Relaxed structures from a DFT study of interstitial H near the interface of pseudomorphic Si0.5Ge0.5 on Si(001)

They can include metastable forms and reference structures, such as a clean host or a free molecule. Learned potentials proposed many of the starting structures, and made any amorphous part.

A periodic cell (Ge60HSi180, charge +1), relaxed in r2SCAN:
241
Lattice="12.174 0 0 0 12.174 0 0 0 33.1968" pbc="T T T"
Ge 7.909 0.598 0.702
Si 11.589 1.82 0.686
Si 3.044 3.025 0.741
Si 6.673 4.268 0.683
Ge 10.344 5.474 0.679
Ge 1.832 6.673 0.727
Si 5.464 7.967 0.7
Ge 9.116 9.164 0.713
Ge 0.627 10.313 0.711
Si 4.267 11.574 0.736
Ge 0.024 0.023 2.119
Si 3.652 1.21 2.119
Ge 7.25 2.455 2.116
Ge 10.996 3.63 2.107
Si 2.414 4.819 2.119
Ge 6.074 6.111 2.061
Ge 9.785 7.319 2.137
Si 1.227 8.499 2.132
Si 4.892 9.764 2.104
Si 8.48 10.963 2.133
Si 1.863 0.614 3.518
Si 5.445 1.793 3.521
Ge 9.127 3.043 3.524
Si 0.626 4.258 3.523
Ge 4.229 5.477 3.503
Ge 7.899 6.73 3.53
Si 11.635 7.881 3.522
Ge 3.056 9.15 3.513
Si 6.682 10.363 3.514
Ge 10.318 11.557 3.511
Ge 1.224 2.428 4.942
Ge 4.862 3.62 4.941
Si 0.024 6.065 4.888
Si 3.647 7.306 4.901
Si 7.286 8.563 4.896
Ge 10.992 9.702 4.906
Si 2.466 11.004 4.905
Si 6.08 12.172 4.9
Ge 9.724 1.212 4.989
Ge 8.497 4.873 4.962
Si 7.85 0.615 6.322
Si 6.686 4.219 6.348
Ge 10.395 5.475 6.341
Ge 1.845 6.659 6.308
Ge 5.474 7.902 6.286
Ge 9.122 9.089 6.318
Ge 0.644 10.417 6.33
Si 4.266 11.596 6.275
Si 11.576 1.814 6.368
Si 3.037 3.055 6.359
Ge 3.658 1.215 7.737
Si 7.262 2.412 7.708
Si 10.992 3.623 7.716
Si 2.465 4.848 7.739
Ge 6.084 6.05 7.744
Si 9.723 7.276 7.746
Ge 1.204 8.522 7.728
Ge 4.853 9.776 7.692
Ge 8.55 10.986 7.714
Si 0.008 0.037 7.776
Si 1.821 0.618 9.149
Si 5.485 1.863 9.135
Ge 9.129 3.01 9.064
Ge 0.63 4.235 9.143
Si 4.249 5.439 9.139
Si 7.927 6.688 9.108
Ge 6.701 10.366 9.137
Si 10.381 11.545 9.128
Ge 11.529 7.899 9.168
Ge 3.037 9.149 9.166
Ge 9.736 1.178 10.534
Si 4.837 3.638 10.525
Ge 8.515 4.861 10.498
Si 0.037 6.071 10.544
Ge 7.322 8.493 10.542
Si 10.917 9.748 10.537
Si 2.408 10.996 10.52
Ge 6.111 0.06 10.56
Si 1.268 2.415 10.557
Ge 3.666 7.26 10.563
Ge 11.603 1.804 11.947
Si 3.054 3.045 11.944
Ge 6.672 4.216 11.939
Ge 10.373 5.476 11.919
Si 1.827 6.627 11.944
Si 5.505 7.871 11.939
Si 9.127 9.18 11.941
Ge 0.589 10.36 11.913
Ge 4.218 11.602 11.934
Si 7.936 0.617 11.992
Si 3.653 1.256 13.338
Si 2.439 4.844 13.348
Ge 9.681 7.321 13.327
Ge 1.224 8.478 13.307
Ge 4.914 9.72 13.298
Si 8.558 10.978 13.34
Si 7.334 2.419 13.362
Ge 10.959 3.646 13.39
Ge 6.064 6.073 13.392
Si 12.16 12.149 13.357
Ge 1.821 0.616 14.715
Si 0.638 4.261 14.738
Ge 3.097 9.038 14.733
Si 10.361 11.565 14.73
Ge 5.484 1.829 14.761
Si 9.101 3.062 14.761
Si 4.223 5.442 14.773
Si 7.909 6.661 14.773
Ge 11.545 7.905 14.751
Ge 6.736 10.377 14.755
Ge 9.71 1.212 16.145
Si 10.894 9.744 16.116
Ge 2.514 10.938 16.117
Si 6.082 0.003 16.18
Ge 1.237 2.462 16.178
Si 4.872 3.667 16.162
Si 8.514 4.863 16.153
Ge 0.012 6.051 16.177
Si 3.67 7.237 16.178
Ge 7.316 8.493 16.175
Si 0.69 10.036 17.315
Si 11.528 1.911 17.538
Si 6.692 4.272 17.527
Si 10.313 5.479 17.544
Si 7.879 0.611 17.558
Si 3.088 3.05 17.56
Si 1.866 6.646 17.557
Si 5.462 7.887 17.555
Si 9.146 9.142 17.569
Si 4.295 11.56 17.575
H 0.363 11.266 18.268
Si 3.668 1.222 18.914
Si 7.292 2.45 18.906
Si 10.928 3.695 18.941
Si 2.457 4.846 18.938
Si 6.09 6.08 18.918
Si 9.739 7.307 18.913
Si 1.241 8.444 18.936
Si 4.879 9.722 18.915
Si 8.506 10.968 18.912
Si 12.068 0.317 19.152
Si 1.873 0.665 20.343
Si 5.482 1.837 20.288
Si 9.107 3.056 20.288
Si 0.607 4.276 20.284
Si 4.271 5.482 20.294
Si 7.911 6.704 20.278
Si 11.555 7.909 20.282
Si 3.05 9.144 20.279
Si 6.695 10.343 20.286
Si 10.278 11.578 20.342
Si 6.085 0.004 21.641
Si 8.515 4.884 21.649
Si 3.653 7.314 21.646
Si 7.306 8.523 21.648
Si 9.707 1.252 21.683
Si 1.216 2.482 21.685
Si 4.873 3.66 21.656
Si 0.002 6.097 21.655
Si 10.962 9.739 21.651
Si 2.427 10.958 21.654
Si 7.89 0.616 23.029
Si 11.558 1.839 23.023
Si 3.053 3.069 23.03
Si 6.695 4.271 23.015
Si 10.346 5.485 23.008
Si 1.829 6.708 23.011
Si 5.478 7.922 23.008
Si 9.129 9.133 23.009
Si 0.603 10.357 23.016
Si 4.26 11.574 23.005
Si 12.168 0.01 24.376
Si 3.649 1.225 24.37
Si 7.296 2.448 24.381
Si 10.952 3.666 24.379
Si 2.436 4.89 24.383
Si 6.084 6.097 24.373
Si 9.74 7.309 24.372
Si 1.215 8.53 24.373
Si 4.868 9.747 24.366
Si 8.52 10.96 24.372
Si 1.824 0.62 25.73
Si 5.472 1.834 25.735
Si 9.128 3.049 25.736
Si 0.607 4.275 25.735
Si 4.263 5.49 25.738
Si 7.913 6.701 25.731
Si 11.563 7.921 25.733
Si 3.043 9.14 25.727
Si 6.693 10.351 25.729
Si 10.342 11.571 25.735
Si 6.085 0.005 27.088
Si 9.738 1.224 27.096
Si 1.217 2.447 27.09
Si 4.867 3.659 27.094
Si 8.519 4.874 27.095
Si 12.171 6.098 27.097
Si 3.648 7.315 27.091
Si 7.302 8.526 27.09
Si 10.953 9.746 27.095
Si 2.434 10.966 27.085
Si 5.475 7.914 28.447
Si 0.611 10.358 28.446
Si 4.259 11.571 28.446
Si 7.907 0.613 28.45
Si 11.569 1.833 28.451
Si 3.043 3.053 28.452
Si 6.694 4.261 28.455
Si 10.345 5.483 28.454
Si 1.826 6.707 28.454
Si 9.125 9.137 28.453
Si 0.011 0.009 29.81
Si 3.65 1.223 29.807
Si 7.298 2.433 29.817
Si 10.959 3.656 29.812
Si 2.438 4.88 29.811
Si 6.079 6.087 29.809
Si 9.729 7.308 29.811
Si 1.217 8.537 29.809
Si 4.868 9.741 29.799
Si 8.518 10.965 29.813
Si 1.837 0.609 31.18
Si 5.466 1.831 31.176
Si 9.131 3.04 31.167
Si 0.619 4.259 31.167
Si 4.26 5.483 31.181
Si 7.898 6.699 31.169
Si 11.56 7.922 31.157
Si 3.049 9.137 31.167
Si 6.684 10.352 31.163
Si 10.355 11.576 31.159
Si 9.766 1.224 32.528
Si 1.236 2.438 32.541
Si 4.847 3.65 32.547
Si 8.486 4.857 32.514
Si 0.006 6.095 32.497
Si 3.668 7.322 32.531
Si 7.278 8.526 32.522
Si 10.955 9.75 32.508
Si 2.472 10.961 32.538
Si 6.057 12.168 32.524

A periodic cell (Ge60HSi180, net moment 1 μB), relaxed in r2SCAN:
241
Lattice="12.174 0 0 0 12.174 0 0 0 33.1968" pbc="T T T"
Ge 7.91 0.597 0.703
Si 11.59 1.819 0.687
Si 3.044 3.023 0.742
Si 6.675 4.266 0.684
Ge 10.345 5.473 0.68
Ge 1.834 6.672 0.727
Si 5.465 7.965 0.7
Ge 9.117 9.164 0.713
Ge 0.628 10.312 0.711
Si 4.267 11.572 0.736
Ge 0.021 0.021 2.12
Si 3.648 1.206 2.119
Ge 7.247 2.452 2.118
Ge 10.992 3.628 2.108
Si 2.411 4.817 2.12
Ge 6.072 6.109 2.062
Ge 9.781 7.318 2.137
Si 1.224 8.497 2.132
Si 4.889 9.762 2.105
Si 8.477 10.962 2.135
Si 1.858 0.614 3.519
Si 5.439 1.789 3.521
Ge 9.122 3.042 3.527
Si 0.621 4.258 3.525
Ge 4.225 5.475 3.504
Ge 7.894 6.729 3.532
Si 11.629 7.881 3.522
Ge 3.052 9.149 3.513
Si 6.678 10.362 3.516
Ge 10.314 11.557 3.514
Ge 1.214 2.426 4.943
Ge 4.852 3.615 4.941
Si 0.012 6.065 4.887
Si 3.639 7.304 4.901
Si 7.278 8.561 4.899
Ge 10.985 9.701 4.909
Si 2.458 11.002 4.906
Si 6.073 12.17 4.903
Ge 9.716 1.211 4.993
Ge 8.488 4.871 4.965
Si 7.841 0.615 6.327
Si 6.674 4.214 6.346
Ge 10.384 5.477 6.345
Ge 1.831 6.662 6.305
Ge 5.465 7.902 6.287
Ge 9.113 9.089 6.321
Ge 0.636 10.418 6.333
Si 4.256 11.594 6.276
Si 11.566 1.815 6.373
Si 3.025 3.054 6.36
Ge 3.644 1.213 7.737
Si 7.25 2.413 7.713
Si 10.978 3.625 7.721
Si 2.443 4.851 7.734
Ge 6.066 6.043 7.74
Ge 1.194 8.522 7.731
Ge 4.839 9.774 7.695
Ge 8.538 10.985 7.719
Si 12.171 0.037 7.78
Si 9.71 7.277 7.752
Si 5.468 1.863 9.135
Ge 9.116 3.014 9.071
Ge 0.615 4.238 9.149
Si 4.222 5.446 9.131
Si 7.905 6.679 9.104
Ge 6.686 10.364 9.14
Si 10.37 11.545 9.132
Si 1.809 0.619 9.155
Ge 11.518 7.9 9.172
Ge 3.024 9.151 9.173
Ge 9.72 1.178 10.536
Si 4.801 3.644 10.508
Ge 8.501 4.867 10.507
Ge 7.29 8.477 10.533
Si 10.905 9.748 10.542
Si 2.393 10.997 10.529
Ge 6.091 0.059 10.561
Si 1.252 2.416 10.562
Si 0.023 6.074 10.554
Ge 3.647 7.259 10.571
Ge 6.628 4.229 11.913
Ge 10.36 5.488 11.936
Si 9.1 9.152 11.915
Ge 0.575 10.364 11.927
Ge 4.204 11.603 11.945
Si 7.918 0.614 11.989
Ge 11.587 1.803 11.951
Si 3.035 3.048 11.95
Si 1.809 6.634 11.959
Si 5.479 7.878 11.954
Si 3.63 1.259 13.346
Si 7.284 2.433 13.327
Ge 1.209 8.484 13.329
Ge 4.872 9.72 13.326
Si 8.52 10.94 13.303
Ge 10.96 3.649 13.396
Si 2.427 4.848 13.359
Ge 6.052 6.074 13.397
Ge 9.685 7.339 13.353
Si 12.148 12.159 13.371
Ge 1.813 0.61 14.74
Si 9.04 3.114 14.695
Si 10.327 11.484 14.675
Ge 5.467 1.831 14.765
Si 0.63 4.277 14.76
Si 4.213 5.452 14.786
Si 7.904 6.661 14.778
Ge 11.536 7.949 14.793
Ge 3.053 9.073 14.782
Ge 6.718 10.368 14.755
Ge 9.346 1.096 15.852
Ge 1.295 2.492 16.184
Si 4.893 3.681 16.168
Si 8.527 4.87 16.166
Ge 0.02 6.078 16.189
Si 3.657 7.252 16.189
Ge 7.309 8.49 16.18
Si 10.931 9.785 16.187
Ge 2.423 10.942 16.192
Si 6.036 12.161 16.178
H 10.655 1.518 16.875
Si 6.711 4.278 17.532
Si 7.814 0.576 17.569
Si 3.126 3.073 17.579
Si 10.339 5.462 17.555
Si 1.856 6.702 17.584
Si 5.457 7.893 17.563
Si 9.147 9.135 17.563
Si 0.574 10.354 17.566
Si 4.258 11.559 17.574
Si 11.856 1.931 17.816
Si 3.679 1.223 18.93
Si 7.315 2.453 18.906
Si 2.462 4.879 18.942
Si 6.101 6.085 18.924
Si 9.758 7.303 18.916
Si 1.221 8.532 18.924
Si 4.875 9.732 18.922
Si 8.532 10.955 18.921
Si 10.977 3.716 18.999
Si 0.059 12.148 18.999
Si 1.879 0.607 20.326
Si 5.504 1.833 20.289
Si 9.133 3.042 20.293
Si 0.644 4.295 20.325
Si 4.285 5.484 20.3
Si 7.929 6.701 20.279
Si 11.579 7.91 20.288
Si 3.051 9.14 20.289
Si 6.707 10.343 20.283
Si 10.351 11.576 20.294
Si 6.107 0.001 21.645
Si 8.533 4.876 21.647
Si 7.321 8.523 21.647
Si 10.968 9.742 21.645
Si 9.749 1.223 21.657
Si 1.235 2.442 21.659
Si 4.887 3.655 21.656
Si 0.027 6.112 21.68
Si 3.667 7.315 21.651
Si 2.472 10.954 21.678
Si 7.926 0.608 23.013
Si 11.58 1.833 23.014
Si 3.06 3.049 23.017
Si 6.712 4.266 23.014
Si 10.362 5.483 23.012
Si 1.852 6.715 23.029
Si 5.495 7.92 23.01
Si 9.146 9.132 23.01
Si 0.622 10.354 23.011
Si 4.294 11.567 23.025
Si 0.011 0.005 24.371
Si 3.669 1.222 24.373
Si 7.319 2.437 24.371
Si 10.969 3.658 24.373
Si 2.45 4.876 24.375
Si 6.1 6.092 24.372
Si 9.752 7.307 24.372
Si 1.233 8.537 24.38
Si 4.894 9.741 24.379
Si 8.536 10.957 24.373
Si 1.839 0.616 25.728
Si 5.493 1.831 25.732
Si 9.144 3.044 25.732
Si 0.621 4.269 25.731
Si 4.275 5.482 25.733
Si 7.926 6.698 25.733
Si 11.577 7.919 25.733
Si 3.06 9.142 25.733
Si 6.715 10.347 25.738
Si 10.36 11.568 25.732
Si 6.098 0.002 27.09
Si 9.75 1.219 27.094
Si 1.229 2.442 27.089
Si 4.883 3.654 27.092
Si 8.532 4.868 27.093
Si 0.009 6.093 27.094
Si 3.66 7.309 27.088
Si 7.317 8.52 27.096
Si 10.965 9.743 27.095
Si 2.448 10.966 27.09
Si 11.579 1.83 28.45
Si 3.055 3.049 28.45
Si 5.485 7.91 28.446
Si 0.622 10.356 28.446
Si 4.271 11.571 28.449
Si 7.919 0.611 28.451
Si 6.706 4.258 28.455
Si 10.357 5.479 28.452
Si 1.836 6.703 28.452
Si 9.138 9.133 28.456
Si 0.018 0.005 29.81
Si 3.658 1.221 29.809
Si 7.306 2.43 29.817
Si 10.967 3.652 29.812
Si 2.446 4.876 29.809
Si 6.087 6.084 29.809
Si 9.738 7.303 29.812
Si 1.225 8.533 29.808
Si 4.875 9.737 29.798
Si 8.525 10.962 29.813
Si 1.843 0.608 31.18
Si 5.472 1.83 31.178
Si 9.137 3.038 31.168
Si 0.626 4.256 31.166
Si 4.266 5.481 31.181
Si 7.905 6.697 31.17
Si 11.568 7.919 31.157
Si 3.055 9.135 31.167
Si 6.69 10.35 31.163
Si 10.362 11.574 31.16
Si 9.769 1.221 32.529
Si 1.239 2.435 32.541
Si 4.85 3.648 32.548
Si 8.489 4.855 32.515
Si 0.009 6.091 32.497
Si 3.671 7.319 32.531
Si 7.281 8.524 32.523
Si 10.958 9.746 32.508
Si 2.474 10.958 32.538
Si 6.059 12.165 32.525

A periodic cell (Ge60HSi180, net moment 1 μB), relaxed in r2SCAN:
241
Lattice="12.174 0 0 0 12.174 0 0 0 33.1968" pbc="T T T"
Ge 7.907 0.596 0.703
Si 11.588 1.818 0.687
Si 3.042 3.022 0.742
Si 6.673 4.266 0.683
Ge 10.343 5.471 0.679
Ge 1.832 6.67 0.727
Si 5.463 7.964 0.7
Ge 9.115 9.162 0.713
Ge 0.625 10.311 0.712
Si 4.265 11.572 0.738
Ge 0.026 0.022 2.12
Si 3.654 1.209 2.121
Ge 7.253 2.455 2.116
Ge 10.998 3.629 2.108
Si 2.415 4.818 2.121
Ge 6.075 6.11 2.062
Ge 9.787 7.318 2.137
Si 1.23 8.497 2.132
Si 4.893 9.763 2.105
Si 8.482 10.963 2.134
Si 1.865 0.616 3.52
Si 5.448 1.796 3.521
Ge 9.13 3.044 3.525
Si 0.628 4.259 3.526
Ge 4.231 5.478 3.505
Ge 7.901 6.731 3.531
Si 11.639 7.88 3.522
Ge 3.059 9.151 3.515
Si 6.684 10.365 3.515
Ge 10.32 11.558 3.512
Si 6.088 0.004 4.899
Ge 1.229 2.43 4.945
Ge 4.867 3.623 4.945
Si 0.027 6.067 4.891
Si 3.652 7.308 4.903
Si 7.29 8.566 4.897
Ge 11 9.703 4.904
Si 2.471 11.006 4.906
Ge 9.731 1.215 4.991
Ge 8.502 4.876 4.964
Si 7.858 0.62 6.325
Si 6.693 4.224 6.35
Ge 10.398 5.48 6.347
Ge 1.849 6.664 6.311
Ge 5.48 7.908 6.288
Ge 9.131 9.091 6.315
Ge 0.65 10.422 6.332
Si 4.274 11.605 6.271
Si 11.581 1.819 6.373
Si 3.043 3.059 6.363
Ge 3.667 1.22 7.74
Si 7.273 2.42 7.711
Si 10.998 3.63 7.722
Si 2.471 4.855 7.743
Ge 6.093 6.056 7.747
Ge 1.211 8.528 7.732
Ge 4.866 9.789 7.688
Ge 8.567 10.989 7.71
Si 0.017 0.042 7.779
Si 9.726 7.283 7.752
Si 5.497 1.869 9.136
Ge 9.137 3.02 9.073
Ge 0.637 4.246 9.149
Si 4.258 5.449 9.14
Si 7.93 6.697 9.119
Ge 6.722 10.366 9.13
Si 10.392 11.552 9.133
Si 1.831 0.626 9.152
Ge 11.533 7.908 9.172
Ge 3.048 9.17 9.158
Ge 6.141 0.061 10.546
Ge 9.748 1.186 10.541
Si 4.849 3.646 10.524
Ge 8.525 4.874 10.51
Ge 3.684 7.287 10.547
Si 10.927 9.758 10.545
Si 2.417 11.005 10.525
Si 1.281 2.424 10.558
Si 0.046 6.084 10.55
Ge 7.326 8.503 10.556
Si 3.067 3.056 11.942
Ge 6.679 4.224 11.947
Ge 10.382 5.496 11.936
Si 1.847 6.67 11.922
Ge 0.597 10.37 11.926
Ge 4.255 11.597 11.909
Si 7.951 0.622 11.999
Ge 11.618 1.812 11.951
Si 5.502 7.891 11.955
Si 9.137 9.187 11.95
Si 3.698 1.25 13.305
Si 2.472 4.893 13.311
Ge 1.226 8.488 13.329
Ge 4.895 9.732 13.327
Si 8.568 10.982 13.35
Si 7.351 2.425 13.368
Ge 10.967 3.65 13.394
Ge 6.073 6.085 13.398
Ge 9.701 7.343 13.354
Si 12.155 12.16 13.369
Ge 1.888 0.555 14.661
Si 0.661 4.357 14.675
Ge 5.497 1.833 14.766
Si 9.114 3.07 14.774
Si 4.23 5.463 14.78
Si 7.918 6.669 14.78
Ge 11.549 7.947 14.793
Ge 3.069 9.08 14.781
Ge 6.738 10.379 14.761
Si 10.364 11.554 14.754
Ge 1.6 2.586 15.887
Ge 9.654 1.192 16.147
Si 4.915 3.69 16.16
Si 8.536 4.873 16.159
Ge 0.021 6.073 16.195
Si 3.663 7.255 16.186
Ge 7.315 8.493 16.185
Si 10.935 9.778 16.184
Ge 2.432 10.941 16.204
Si 6.059 12.168 16.185
H 0.296 2.167 16.892
Si 6.725 4.279 17.537
Si 7.846 0.584 17.573
Si 3.161 3.084 17.581
Si 10.328 5.459 17.556
Si 1.856 6.702 17.577
Si 5.457 7.892 17.563
Si 9.147 9.136 17.571
Si 0.565 10.346 17.569
Si 4.273 11.56 17.572
Si 11.255 1.729 17.806
Si 3.649 1.21 18.924
Si 7.284 2.44 18.913
Si 2.433 4.871 18.934
Si 6.085 6.078 18.923
Si 9.741 7.296 18.919
Si 1.204 8.522 18.925
Si 4.859 9.724 18.924
Si 8.502 10.945 18.931
Si 10.883 3.682 18.996
Si 12.138 12.116 18.994
Si 1.817 0.612 20.287
Si 5.466 1.83 20.29
Si 9.072 3.046 20.329
Si 0.599 4.252 20.289
Si 4.259 5.473 20.294
Si 7.907 6.694 20.284
Si 11.559 7.898 20.289
Si 3.029 9.134 20.286
Si 6.681 10.332 20.291
Si 10.306 11.534 20.329
Si 3.64 7.303 21.646
Si 2.422 10.957 21.648
Si 6.076 12.169 21.643
Si 9.715 1.21 21.665
Si 1.201 2.43 21.653
Si 4.856 3.649 21.658
Si 8.486 4.878 21.676
Si 12.164 6.077 21.653
Si 7.294 8.511 21.655
Si 10.932 9.709 21.671
Si 7.894 0.599 23.02
Si 11.548 1.821 23.014
Si 3.028 3.041 23.011
Si 6.67 4.264 23.032
Si 10.333 5.471 23.014
Si 1.817 6.691 23.01
Si 5.465 7.907 23.011
Si 9.111 9.11 23.03
Si 0.593 10.342 23.009
Si 4.249 11.564 23.007
Si 3.64 1.215 24.369
Si 7.291 2.43 24.376
Si 10.944 3.647 24.373
Si 2.422 4.867 24.373
Si 6.065 6.087 24.385
Si 9.725 7.288 24.383
Si 1.206 8.518 24.369
Si 4.858 9.736 24.366
Si 8.508 10.947 24.376
Si 12.16 12.168 24.371
Si 1.814 0.608 25.727
Si 5.465 1.821 25.732
Si 9.12 3.036 25.733
Si 0.596 4.261 25.731
Si 4.243 5.474 25.739
Si 7.899 6.684 25.74
Si 11.555 7.91 25.733
Si 3.033 9.128 25.727
Si 6.682 10.339 25.732
Si 10.335 11.56 25.733
Si 9.731 1.212 27.095
Si 1.209 2.436 27.089
Si 4.861 3.646 27.093
Si 8.511 4.858 27.099
Si 12.164 6.086 27.095
Si 3.636 7.303 27.091
Si 7.294 8.515 27.093
Si 10.946 9.736 27.094
Si 2.426 10.956 27.084
Si 6.076 12.168 27.089
Si 7.9 0.603 28.45
Si 5.466 7.903 28.446
Si 0.604 10.35 28.445
Si 4.25 11.562 28.447
Si 11.561 1.824 28.45
Si 3.036 3.042 28.451
Si 6.686 4.249 28.457
Si 10.339 5.473 28.454
Si 1.816 6.698 28.455
Si 9.118 9.128 28.453
Si 0.007 0.001 29.809
Si 3.644 1.215 29.808
Si 7.293 2.423 29.818
Si 10.955 3.648 29.813
Si 2.434 4.872 29.811
Si 6.074 6.078 29.809
Si 9.725 7.3 29.81
Si 1.212 8.53 29.81
Si 4.862 9.732 29.798
Si 8.513 10.957 29.813
Si 1.832 0.604 31.181
Si 5.461 1.824 31.178
Si 9.127 3.034 31.167
Si 0.616 4.252 31.168
Si 4.256 5.477 31.181
Si 7.895 6.693 31.169
Si 11.556 7.917 31.157
Si 3.044 9.131 31.168
Si 6.679 10.346 31.162
Si 10.351 11.571 31.159
Si 9.765 1.219 32.529
Si 1.235 2.433 32.542
Si 4.845 3.645 32.548
Si 8.485 4.853 32.514
Si 0.005 6.09 32.497
Si 3.667 7.316 32.531
Si 7.277 8.521 32.523
Si 10.953 9.745 32.508
Si 2.47 10.956 32.539
Si 6.054 12.162 32.525
